BaCa2Sc4O9 (R-3m)

BaCa2Sc4O9 was modelled from Ba3Sc4O9 (R-3m; itself a constructed crystal) by replacing 66.7% of the Ba by Pb in an ordered pattern, then replacing Pb by Ca.

r2SCAN: meta-GGA DFT (VASP), gave the structure
HSE06: hybrid DFT (VASP), at the r2SCAN geometry
PBEsol: plane-wave DFT (VASP), relaxed for itself

Computing times, on virtual CPUs of a shared Intel Xeon server
Method | k-points | One run
r2SCAN (VASP) | 5×5×5 | 3.8 min on 4 CPUs
PBEsol (VASP) | 5×5×5 | 3.6 min on 2 CPUs
mBEEF (VASP) | 5×5×5 | 4.1 min on 6 CPUs
HSE06 (VASP) | 3×3×3 | 10 min on 16 CPUs
One run is the wall time to compute the 16-atom cell from scratch, at fixed geometry with those k-points, plus any analysis of its bands, orbitals and charges, which differs between methods.

A machine-learned potential finds that this structure, once disturbed, distorts and gains at least 80 meV per atom.

Band gap (eV): r2SCAN gives 2.89, HSE06 gives 3.78, PBEsol gives 2.48
Formation energy (eV/atom): r2SCAN gives −3.512, PBEsol gives −3.312
Volume per atom (Å³): r2SCAN gives 13.92, PBEsol gives 13.66
Harmonic-mean electron mass (m_e): r2SCAN gives 0.688, PBEsol gives 0.611
Harmonic-mean hole mass (m_e): r2SCAN gives 1.37, PBEsol gives 1.34
Long-wavelength refractive index: PBEsol gives 2.12

In r2SCAN the gap is indirect; the valence edge is mainly O p.

At 0 K, PBEsol finds it unstable, with imaginary vibration at the zone centre (down to 219i cm⁻¹).

The crystal is trigonal (R-3m). Its primitive cell in extended XYZ format, in Å:
16
Lattice="2.8516 4.9392 0 -2.8516 4.9392 0 0 -3.2928 7.9064" pbc="T T T"
O 0 4.939 0
O -1.426 2.47 0
O 1.426 2.47 0
O 1.391 5.783 2.591
O -1.391 0.803 5.315
O 0 8.192 2.591
O 0 -1.606 5.315
O -1.391 5.783 2.591
O 1.391 0.803 5.315
Sc 0 0 3.734
Sc 0 6.586 4.173
Sc 0 0 6.632
Sc 0 6.586 1.274
Ba 0 0 0
Ca 0 3.293 1.752
Ca 0 3.293 6.154